Relaxed structures from a DFT study of a Si vacancy near the interface of Si3N4 on Si(001)

They can include metastable forms and reference structures, such as a clean host or a free molecule. Learned potentials proposed many of the starting structures, and made any amorphous part.

A periodic cell (H18N72Si162), relaxed in r2SCAN:
252
Lattice="11.5491 0 0 0 11.5491 0 0.5542 0.4135 28.1478" pbc="T T T"
N 7.01 3.598 0.037
N 6.679 10.728 0.202
N 0.06 4.676 0.374
N 4.172 0.137 0.558
H 0.484 5.579 0.556
Si 6.832 9.091 0.555
Si 9.783 0.41 0.733
N 4.198 3.876 0.719
Si 9.779 8.422 0.943
Si 9.976 4.53 1.034
Si 2.55 11.224 1.07
H 2.234 6.561 1.151
Si 5.917 3.953 1.306
Si 5.15 7.967 1.437
Si 5.673 11.487 1.429
Si 1.485 1.822 1.501
Si 3.361 2.93 1.874
Si 9.866 2.364 2.188
Si 9.839 6.431 2.362
Si 9.673 10.206 2.444
Si 6.006 6.049 2.485
Si 6.152 2.009 2.588
Si 2.216 7.031 2.568
Si 2.165 9.484 2.672
Si 5.771 9.736 2.929
Si 0.221 2.28 3.553
Si 0.238 6.33 3.715
Si 8.108 2.215 3.785
Si 7.957 6.176 3.783
Si 0.118 10.006 3.784
Si 4.272 2.302 3.936
Si 4.076 6.182 3.854
Si 7.873 9.953 3.954
Si 3.886 9.916 4.207
Si 0.293 4.253 4.943
Si 0.204 0.408 5.089
Si 7.988 4.197 5.098
Si 7.942 0.355 5.248
Si 4.081 4.26 5.227
Si 0.139 8.107 5.228
Si 3.956 0.393 5.317
Si 7.912 8.009 5.261
Si 4.051 7.956 5.418
Si 9.93 4.182 6.432
Si 2.1 4.169 6.492
Si 6.055 4.219 6.517
Si 9.877 0.33 6.575
Si 2.025 0.363 6.613
Si 5.975 0.37 6.583
Si 2.053 7.992 6.62
Si 9.818 8.006 6.625
Si 6.018 8.007 6.657
Si 2.069 2.292 7.936
Si 5.981 2.304 7.918
Si 9.864 2.295 7.882
Si 2.082 6.05 7.93
Si 9.861 6.043 7.918
Si 2.096 9.927 7.944
Si 6.014 6.07 7.969
Si 9.842 9.933 7.965
Si 5.984 9.956 7.951
Si 4.029 2.265 9.261
Si 7.929 2.279 9.262
Si 11.726 2.265 9.326
Si 0.2 6.029 9.326
Si 7.935 6.042 9.306
Si 4.034 6.053 9.268
Si 0.206 9.872 9.346
Si 4.038 9.897 9.289
Si 7.9 9.91 9.324
Si 4.035 0.297 10.582
Si 7.909 0.326 10.598
Si 11.743 0.291 10.623
Si 4.017 4.162 10.665
Si 7.9 4.158 10.706
Si 11.744 4.156 10.736
Si 4.03 7.946 10.673
Si 7.896 7.94 10.699
Si 11.755 7.919 10.725
Si 5.963 0.313 11.917
Si 9.818 0.218 11.961
Si 2.127 0.287 11.957
Si 5.929 4.153 12.033
Si 2.135 4.149 12.092
Si 9.818 4.14 12.082
Si 2.14 7.903 12.108
Si 5.94 7.904 12.071
Si 9.814 7.87 12.082
Si 9.822 2.133 13.278
Si 5.89 2.198 13.32
Si 9.808 9.831 13.342
Si 2.09 9.92 13.32
Si 5.988 9.937 13.26
Si 2.159 2.171 13.359
Si 5.895 5.978 13.543
Si 2.156 5.993 13.593
Si 9.811 5.987 13.575
Si 7.862 2.069 14.534
Si 11.743 2.062 14.604
Si 4.06 10.048 14.572
Si 7.869 9.778 14.667
Si 11.722 9.816 14.704
Si 4.033 2.228 14.802
Si 7.819 5.884 14.912
Si 11.772 5.958 14.975
Si 4.039 5.962 15.109
Si 7.853 11.752 15.916
Si 4.129 8.241 15.98
Si 11.653 11.748 16.023
Si 4.014 0.297 16.124
Si 7.865 3.778 16.094
Si 11.723 3.821 16.11
Si 7.768 7.897 16.142
Si 11.851 8.002 16.234
Si 3.996 3.827 16.584
H 9.619 9.795 17.139
Si 9.687 0.681 17.287
Si 9.799 3.162 17.286
Si 9.748 8.304 17.293
Si 2.37 8.661 17.416
Si 6.027 11.709 17.38
Si 1.999 11.773 17.413
Si 5.904 8.531 17.488
Si 6.161 3.23 17.66
Si 1.81 3.301 17.746
N 6.081 10.143 18.179
N 2.118 10.227 18.271
N 6.261 1.552 18.449
N 1.635 1.625 18.49
N 2.777 7.409 18.57
N 5.642 7.382 18.773
N 9.807 3.971 18.888
H 6.408 6.726 18.902
H 11.592 7.154 18.897
H 6.815 10.113 18.898
N 6.64 4.319 18.978
N 1.339 4.496 18.964
N 11.137 9.847 19.433
Si 9.931 11.112 19.398
N 4.018 5.063 19.476
Si 4.18 6.798 19.454
Si 1.356 7.294 19.557
Si 9.829 8.666 19.605
Si 8.221 4.022 19.68
Si 11.332 4.21 19.78
Si 1.245 10.106 19.803
Si 0.789 1.332 20.058
N 8.755 10.026 20.113
N 10.675 0.829 20.219
Si 6.399 1.649 20.215
Si 5.369 4.272 20.238
Si 2.47 4.846 20.301
H 10.052 1.607 20.409
N 7.821 2.56 20.604
N 1.63 8.691 20.58
N 5.095 2.668 20.72
N 0.512 2.885 20.674
N 1.733 6.286 20.832
H 3.998 10.198 20.846
N 1.588 11.492 20.806
N 9.297 7.695 20.96
H 6.129 8.631 20.975
N 8.38 4.983 21.099
N 4.15 7.104 21.242
N 10.943 5.016 21.292
N 5.969 0.503 21.482
Si 2.57 7.662 21.559
Si 8.343 9.144 21.58
N 5.76 5.045 21.739
H 6.487 5.748 21.705
Si 9.576 6.091 21.685
N 6.617 9.161 21.696
N 3.065 4.319 21.863
N 3.981 10.315 21.861
Si 8.298 3.514 21.993
Si 11.245 3.435 22.062
Si 4.872 1.73 22.159
Si 2.647 11.387 22.226
Si 4.256 5.628 22.311
Si 5.693 10.506 22.271
N 3.159 1.496 22.376
N 9.785 2.699 22.365
H 11.594 8.602 22.519
H 10.938 11.498 22.705
Si 2.488 3.025 22.867
N 11.29 7.824 23.095
N 0.804 2.989 23.242
N 2.399 7.915 23.16
N 8.948 9.435 23.208
N 9.211 6.347 23.4
N 7.99 3.703 23.705
N 10.831 11.422 23.716
N 8.205 0.855 23.814
N 5.436 1.959 23.816
Si 9.777 7.981 23.842
N 2.057 10.682 23.759
Si 9.1 2.313 23.879
N 4.184 5.779 24.045
Si 1.091 7.293 23.992
N 6.035 10.747 23.974
Si 9.183 10.974 24.138
N 1.339 5.668 24.293
H 4.422 7.799 24.294
Si 2.664 9.122 24.328
Si 6.581 0.793 24.423
N 3.06 3.382 24.425
Si 8.367 5.228 24.468
N 4.304 8.728 24.69
Si 0.716 11.36 24.675
H 0.58 5.187 24.773
Si 11.969 2.606 24.85
Si 2.799 5.021 24.9
N 6.986 6.093 24.934
N 10.259 2.41 25.064
Si 4.451 2.648 25.096
Si 5.467 5.436 25.137
Si 5.635 9.621 25.252
N 1.275 1.277 25.398
N 1.387 8.336 25.35
N 10.025 8.284 25.565
N 8.751 10.739 25.807
N 5.222 3.935 25.926
N 11.965 3.878 26.009
N 9.19 4.847 25.964
N 6.994 8.661 25.994
N 11.738 10.592 26.067
N 6.599 0.95 26.176
Si 11.591 8.908 26.224
N 3.903 1.525 26.277
Si 10.29 3.603 26.258
Si 8.68 9.118 26.31
Si 6.734 7.002 26.431
N 4.877 10.434 26.534
N 2.824 4.961 26.689
N 5.188 6.328 26.684
Si 2.271 1.338 26.788
Si 5.082 0.493 26.971
Si 8.058 11.892 26.98
H 4.242 9.848 27.057
Si 4.464 4.865 27.235
Si 1.435 4.17 27.341
Si 8.722 5.147 27.625
N 7.853 6.596 27.633
H 10.144 3.26 27.668
Si 12.014 10.881 27.741
N 9.178 1.27 27.76
N 2.148 11.432 27.769
N 1.742 2.568 27.939
N 11.654 9.116 27.995
H 7.845 3.03 28.114
H 8.327 7.366 28.086
N 8.903 9.023 28.05

A periodic cell (H18N72Si162), relaxed in r2SCAN:
252
Lattice="11.5491 0 0 0 11.5491 0 0.5542 0.4135 28.1478" pbc="T T T"
N 1.482 2.379 0.036
H 7.296 2.576 0.016
Si 6.578 8.959 0.012
N 6.985 3.55 0.061
N 6.596 10.642 0.111
N 0.067 4.804 0.42
H 0.273 5.798 0.37
N 4.186 0.146 0.564
N 4.127 4.115 0.643
Si 9.762 0.431 0.771
Si 9.716 8.452 0.95
Si 9.97 4.529 1.052
Si 5.692 3.852 1.192
Si 2.565 11.436 1.16
Si 2.919 7.909 1.264
Si 5.686 11.431 1.399
Si 5.276 7.867 1.548
Si 1.935 2.027 1.801
Si 9.845 2.365 2.204
Si 9.768 6.423 2.373
Si 5.969 1.96 2.519
Si 5.957 5.847 2.51
Si 9.638 10.205 2.453
Si 2.226 6.204 2.643
Si 2.187 9.699 2.642
Si 5.753 9.713 2.926
Si 0.221 2.256 3.523
Si 3.878 2.127 3.59
Si 7.965 2.191 3.714
Si 0.146 6.158 3.731
Si 0.094 9.935 3.744
Si 7.901 6.128 3.8
Si 4.104 5.905 3.963
Si 7.848 9.895 3.953
Si 3.883 9.828 4.223
Si 0.198 4.131 5.011
Si 0.2 0.353 5.057
Si 7.917 4.121 5.087
Si 7.885 0.33 5.202
Si 3.91 0.365 5.24
Si 4.001 3.934 5.169
Si 0.165 8.031 5.178
Si 7.878 7.956 5.263
Si 3.983 7.831 5.381
Si 5.922 0.312 6.54
Si 9.838 0.271 6.519
Si 2.058 4.079 6.491
Si 5.975 4.061 6.481
Si 9.84 4.099 6.453
Si 2.013 0.286 6.587
Si 2.026 7.91 6.624
Si 5.964 7.914 6.629
Si 9.813 7.927 6.581
Si 2.03 2.207 7.932
Si 5.957 2.203 7.929
Si 9.819 2.209 7.878
Si 2.047 5.965 7.924
Si 5.944 5.958 7.915
Si 9.818 5.979 7.905
Si 2.064 9.865 7.931
Si 5.929 9.888 7.903
Si 9.823 9.872 7.916
Si 3.995 2.201 9.256
Si 7.899 2.196 9.267
Si 11.689 2.197 9.317
Si 3.998 5.993 9.259
Si 7.875 5.972 9.267
Si 11.709 5.966 9.314
Si 4.008 9.841 9.275
Si 7.865 9.839 9.271
Si 11.72 9.816 9.326
Si 4.007 0.24 10.577
Si 7.882 0.245 10.582
Si 11.713 0.231 10.616
Si 3.989 4.106 10.658
Si 7.872 4.101 10.687
Si 11.713 4.097 10.724
Si 4.003 7.894 10.66
Si 7.854 7.879 10.663
Si 11.723 7.866 10.708
Si 5.941 0.263 11.909
Si 2.1 0.243 11.951
Si 5.907 4.111 12.022
Si 9.79 11.712 11.953
Si 2.107 4.107 12.083
Si 9.789 4.096 12.07
Si 9.778 7.825 12.059
Si 2.111 7.866 12.095
Si 5.913 7.867 12.059
Si 9.798 2.091 13.266
Si 5.876 2.158 13.31
Si 9.783 9.785 13.333
Si 2.068 9.883 13.317
Si 5.967 9.899 13.258
Si 2.139 2.134 13.352
Si 5.878 5.944 13.534
Si 2.134 5.96 13.583
Si 9.789 5.951 13.562
Si 7.846 2.045 14.534
Si 11.722 2.042 14.597
Si 4.04 10.031 14.569
Si 7.851 9.757 14.666
Si 11.699 9.792 14.7
Si 4.019 2.207 14.793
Si 7.803 5.863 14.906
Si 11.753 5.941 14.968
Si 4.022 5.943 15.1
Si 7.843 11.734 15.921
Si 4.117 8.227 15.975
Si 11.638 11.733 16.018
Si 4.007 0.287 16.127
Si 7.862 3.761 16.091
Si 11.714 3.807 16.104
Si 7.761 7.88 16.141
Si 11.837 7.987 16.235
Si 3.993 3.813 16.579
H 9.61 9.791 17.133
Si 9.68 0.679 17.288
Si 9.797 3.159 17.294
Si 9.738 8.301 17.299
Si 2.359 8.665 17.41
Si 6.024 11.705 17.392
Si 1.987 11.778 17.41
Si 5.898 8.527 17.477
Si 6.166 3.225 17.665
Si 1.804 3.304 17.746
N 6.072 10.134 18.181
N 2.113 10.234 18.269
N 1.624 1.631 18.492
N 6.272 1.55 18.464
N 2.769 7.417 18.566
N 5.642 7.373 18.757
N 9.813 3.971 18.898
H 6.391 6.692 18.854
H 11.585 7.169 18.909
H 6.804 10.099 18.902
N 6.65 4.324 18.978
N 1.337 4.5 18.968
Si 4.177 6.811 19.441
N 11.138 9.873 19.44
Si 9.934 11.14 19.406
N 4.02 5.076 19.471
Si 1.354 7.31 19.559
Si 9.83 8.693 19.609
Si 8.229 4.038 19.694
Si 11.338 4.216 19.796
Si 1.249 10.127 19.806
Si 0.793 1.351 20.072
N 8.755 10.055 20.119
N 10.678 0.854 20.232
Si 6.413 1.67 20.231
Si 5.374 4.289 20.233
Si 2.473 4.862 20.3
H 10.057 1.629 20.439
N 7.83 2.587 20.631
N 1.631 8.71 20.576
N 5.105 2.688 20.725
N 0.53 2.902 20.705
N 1.741 6.305 20.833
N 1.6 11.513 20.817
H 4.005 10.221 20.873
N 9.308 7.73 20.975
H 6.135 8.635 21.029
N 8.394 5.013 21.107
N 4.156 7.137 21.222
N 10.957 5.038 21.301
N 5.988 0.536 21.51
Si 2.576 7.689 21.552
Si 8.358 9.183 21.591
N 5.769 5.076 21.725
H 6.502 5.773 21.681
Si 9.595 6.12 21.69
N 6.631 9.191 21.725
N 3.077 4.349 21.86
N 3.993 10.356 21.886
Si 8.315 3.551 22.017
Si 11.269 3.464 22.095
Si 4.886 1.77 22.178
Si 2.66 11.436 22.24
Si 4.266 5.666 22.289
Si 5.708 10.54 22.287
N 3.172 1.54 22.39
N 9.803 2.738 22.393
H 11.635 8.665 22.496
H 11.016 11.581 22.771
Si 2.507 3.072 22.887
N 11.326 7.892 23.075
N 2.41 7.979 23.149
N 8.982 9.499 23.217
N 0.827 3.03 23.289
N 9.258 6.397 23.408
N 8.02 3.773 23.732
N 5.453 2.009 23.83
Si 9.821 8.037 23.822
N 2.089 10.765 23.796
N 10.89 11.5 23.78
N 8.242 0.919 23.855
Si 9.136 2.386 23.924
N 4.184 5.871 24.003
Si 1.109 7.345 23.988
N 6.071 10.788 23.993
Si 9.234 11.043 24.154
N 1.33 5.715 24.283
H 4.429 7.847 24.305
Si 2.671 9.184 24.317
Si 6.605 0.852 24.434
N 3.085 3.456 24.433
Si 8.402 5.3 24.494
N 4.312 8.786 24.679
H 0.586 5.27 24.815
Si 0.781 11.464 24.753
Si 12.027 2.692 24.925
Si 2.812 5.101 24.896
N 7.031 6.23 24.924
N 10.308 2.512 25.095
Si 4.489 2.752 25.118
Si 5.477 5.57 25.096
Si 5.58 9.721 25.271
N 1.419 8.385 25.352
N 1.313 1.376 25.533
N 10.092 8.327 25.547
N 8.809 10.783 25.82
N 5.253 4.074 25.878
N 9.211 4.916 25.999
N 12.025 3.911 26.147
N 11.816 10.647 26.116
N 6.609 0.978 26.177
Si 11.649 8.969 26.249
N 3.941 1.642 26.317
Si 10.329 3.685 26.311
N 6.993 8.798 26.273
Si 8.821 9.175 26.329
Si 6.752 7.031 26.465
N 4.806 10.521 26.528
N 5.17 6.49 26.594
N 2.838 5.119 26.651
Si 2.332 1.508 26.94
H 4.004 10.044 26.915
Si 5.086 0.577 26.996
Si 8.042 11.904 26.998
Si 4.482 5.011 27.232
Si 1.548 4.295 27.444
H 10.08 3.236 27.673
Si 8.673 5.109 27.67
N 7.81 6.571 27.698
N 9.116 1.265 27.837
Si 12.028 10.967 27.794
N 2.135 11.586 27.88
H 2.95 8.394 28.024
N 8.855 8.992 28.045
N 11.615 9.17 28.018
H 8.376 7.323 28.078

A periodic cell (H18N72Si162, charge -1, net moment 1 μB), relaxed in r2SCAN:
252
Lattice="11.5491 0 0 0 11.5491 0 0.5542 0.4135 28.1478" pbc="T T T"
N 6.734 3.564 0.014
Si 6.587 8.943 0.052
N 6.634 10.626 0.118
N 11.463 4.841 0.251
H 0.224 5.794 0.401
N 4.253 0.15 0.528
N 3.857 3.65 0.669
Si 9.763 0.448 0.755
Si 9.903 4.502 1.033
Si 9.725 8.445 0.969
Si 2.61 0.131 1.158
Si 5.537 3.738 1.276
Si 2.433 2.451 1.442
Si 2.864 8.031 1.352
Si 5.721 11.429 1.394
Si 5.231 7.896 1.573
Si 9.976 2.37 2.202
Si 9.76 6.403 2.362
Si 9.655 10.228 2.445
Si 5.846 5.835 2.483
Si 6.049 1.918 2.612
Si 2.176 6.154 2.56
Si 2.218 9.911 2.636
Si 5.771 9.732 2.943
Si 0.48 2.41 3.369
Si 3.982 2.129 3.701
Si 8.087 2.203 3.712
Si 7.853 6.105 3.743
Si 0.15 6.237 3.74
Si 0.125 10.034 3.746
Si 4.023 5.942 3.967
Si 7.873 9.917 3.952
Si 3.902 9.886 4.243
Si 0.293 0.487 4.988
Si 0.24 4.185 4.972
Si 7.95 4.137 5.082
Si 7.943 0.351 5.21
Si 4.059 3.977 5.2
Si 7.871 7.951 5.225
Si 0.164 8.099 5.158
Si 3.993 0.386 5.316
Si 3.995 7.861 5.365
Si 9.886 4.14 6.431
Si 9.92 0.334 6.486
Si 2.087 4.114 6.484
Si 6.019 4.107 6.5
Si 2.049 0.324 6.589
Si 5.995 0.334 6.581
Si 2.033 7.952 6.607
Si 5.973 7.954 6.618
Si 9.817 7.972 6.554
Si 2.055 2.245 7.93
Si 5.995 2.243 7.942
Si 9.847 2.253 7.867
Si 2.073 6.003 7.911
Si 5.984 6.004 7.92
Si 9.851 6.022 7.885
Si 2.085 9.896 7.923
Si 5.979 9.908 7.922
Si 9.849 9.918 7.889
Si 4.024 6.023 9.25
Si 4.02 2.23 9.254
Si 7.934 2.233 9.272
Si 11.712 2.228 9.313
Si 0.187 5.997 9.303
Si 7.914 6.014 9.264
Si 0.19 9.839 9.314
Si 4.033 9.868 9.267
Si 7.909 9.876 9.278
Si 4.026 0.265 10.573
Si 7.907 0.278 10.587
Si 11.727 0.254 10.607
Si 4.011 4.135 10.653
Si 7.9 4.138 10.685
Si 11.733 4.127 10.718
Si 4.027 7.92 10.655
Si 7.893 7.912 10.667
Si 11.744 7.892 10.703
Si 2.115 0.262 11.944
Si 5.959 0.286 11.906
Si 9.811 0.186 11.956
Si 5.928 4.136 12.017
Si 2.126 4.129 12.078
Si 9.812 4.122 12.071
Si 9.806 7.845 12.065
Si 2.132 7.886 12.09
Si 5.939 7.892 12.052
Si 9.815 2.114 13.267
Si 2.151 2.153 13.347
Si 5.89 2.18 13.306
Si 9.802 9.805 13.336
Si 2.083 9.901 13.313
Si 5.984 9.919 13.256
Si 5.895 5.966 13.528
Si 2.149 5.978 13.58
Si 9.809 5.97 13.567
Si 7.859 2.059 14.53
Si 11.735 2.056 14.599
Si 4.054 10.042 14.566
Si 7.866 9.768 14.665
Si 11.716 9.805 14.702
Si 4.029 2.219 14.79
Si 7.817 5.876 14.905
Si 11.769 5.952 14.971
Si 4.036 5.956 15.095
Si 7.852 11.745 15.916
Si 4.124 8.237 15.976
Si 11.648 11.743 16.019
Si 4.012 0.296 16.123
Si 7.865 3.772 16.09
Si 11.718 3.817 16.11
Si 7.768 7.889 16.142
Si 11.846 7.996 16.237
Si 3.995 3.821 16.576
H 9.613 9.791 17.151
Si 9.685 0.682 17.289
Si 9.795 3.165 17.294
Si 9.744 8.3 17.303
Si 2.365 8.668 17.413
Si 6.028 11.71 17.382
Si 1.992 11.781 17.413
Si 5.902 8.531 17.481
Si 6.166 3.231 17.66
Si 1.805 3.307 17.75
N 6.077 10.141 18.179
N 2.113 10.236 18.272
N 1.625 1.631 18.497
N 6.272 1.553 18.456
N 2.778 7.42 18.571
N 5.645 7.383 18.769
N 9.803 3.981 18.897
H 6.4 6.711 18.878
H 11.592 7.166 18.905
H 6.812 10.109 18.898
N 6.642 4.326 18.979
N 1.335 4.503 18.974
N 11.134 9.858 19.444
Si 9.927 11.123 19.404
N 4.017 5.077 19.472
Si 4.181 6.81 19.451
Si 1.358 7.309 19.558
Si 9.826 8.676 19.617
Si 8.22 4.038 19.695
Si 11.328 4.223 19.792
Si 1.244 10.122 19.806
Si 0.781 1.343 20.068
N 8.752 10.037 20.124
N 10.667 0.839 20.233
Si 6.403 1.66 20.222
Si 5.365 4.28 20.233
Si 2.471 4.865 20.303
H 10.044 1.617 20.421
N 7.814 2.585 20.627
N 1.634 8.707 20.576
N 5.092 2.675 20.716
N 0.499 2.896 20.686
N 1.736 6.305 20.836
N 1.586 11.506 20.819
H 3.997 10.223 20.864
N 9.297 7.713 20.983
H 6.14 8.64 20.994
N 8.378 5.01 21.112
N 4.154 7.124 21.237
N 10.941 5.034 21.303
N 5.972 0.516 21.492
Si 2.575 7.684 21.558
Si 8.35 9.164 21.598
N 5.762 5.057 21.728
H 6.498 5.751 21.688
Si 9.578 6.109 21.712
N 6.622 9.174 21.716
N 3.071 4.34 21.86
N 3.982 10.341 21.879
Si 8.282 3.548 22.019
Si 11.237 3.451 22.077
Si 4.871 1.748 22.163
Si 2.647 11.418 22.244
Si 4.268 5.652 22.308
Si 5.697 10.52 22.283
N 3.156 1.526 22.375
N 9.77 2.738 22.393
H 11.592 8.633 22.494
H 11.007 11.52 22.771
Si 2.483 3.055 22.871
N 11.298 7.856 23.075
N 2.4 7.978 23.151
N 8.965 9.467 23.224
N 0.799 3.002 23.253
N 9.218 6.369 23.441
N 7.971 3.75 23.731
N 8.22 0.879 23.83
N 5.438 1.971 23.812
Si 9.803 8.01 23.847
N 2.087 10.746 23.799
N 10.877 11.455 23.78
Si 9.091 2.358 23.914
N 4.197 5.844 24.032
Si 1.097 7.335 23.981
N 6.053 10.749 23.991
N 1.334 5.701 24.215
Si 9.22 11.011 24.156
H 4.429 7.817 24.282
Si 2.666 9.164 24.337
Si 6.59 0.813 24.428
N 3.064 3.437 24.412
Si 8.341 5.267 24.528
H 0.582 5.221 24.709
N 4.306 8.736 24.701
Si 0.771 11.445 24.752
Si 11.962 2.671 24.878
Si 2.797 5.09 24.864
N 6.974 6.196 24.987
N 10.252 2.462 25.089
Si 4.447 2.688 25.088
Si 5.444 5.506 25.18
Si 5.579 9.676 25.281
N 1.403 8.365 25.351
N 1.277 1.378 25.489
N 10.09 8.312 25.562
N 8.792 10.75 25.818
N 5.188 3.987 25.904
N 11.945 3.956 26.009
N 9.1 4.833 26.046
N 11.845 10.639 26.132
N 6.606 0.951 26.163
N 3.912 1.569 26.266
Si 10.279 3.651 26.299
N 6.973 8.747 26.292
Si 11.652 8.963 26.275
Si 8.805 9.145 26.345
N 4.804 10.485 26.526
N 2.785 5.15 26.607
Si 6.719 6.981 26.552
N 5.174 6.327 26.76
Si 2.294 1.535 26.89
Si 5.08 0.546 26.974
H 4.071 9.975 26.999
Si 8.047 11.888 26.997
Si 1.431 4.346 27.315
Si 4.369 4.836 27.26
H 10.187 3.231 27.69
Si 8.555 5.041 27.726
N 9.119 1.279 27.806
N 7.808 6.562 27.762
Si 12.043 10.988 27.818
N 2.12 11.678 27.922
N 2.006 2.885 27.991
H 7.53 2.998 28.009
N 11.621 9.176 28.034
H 8.438 7.296 28.068
H 2.994 8.494 28.073
N 8.86 8.97 28.054
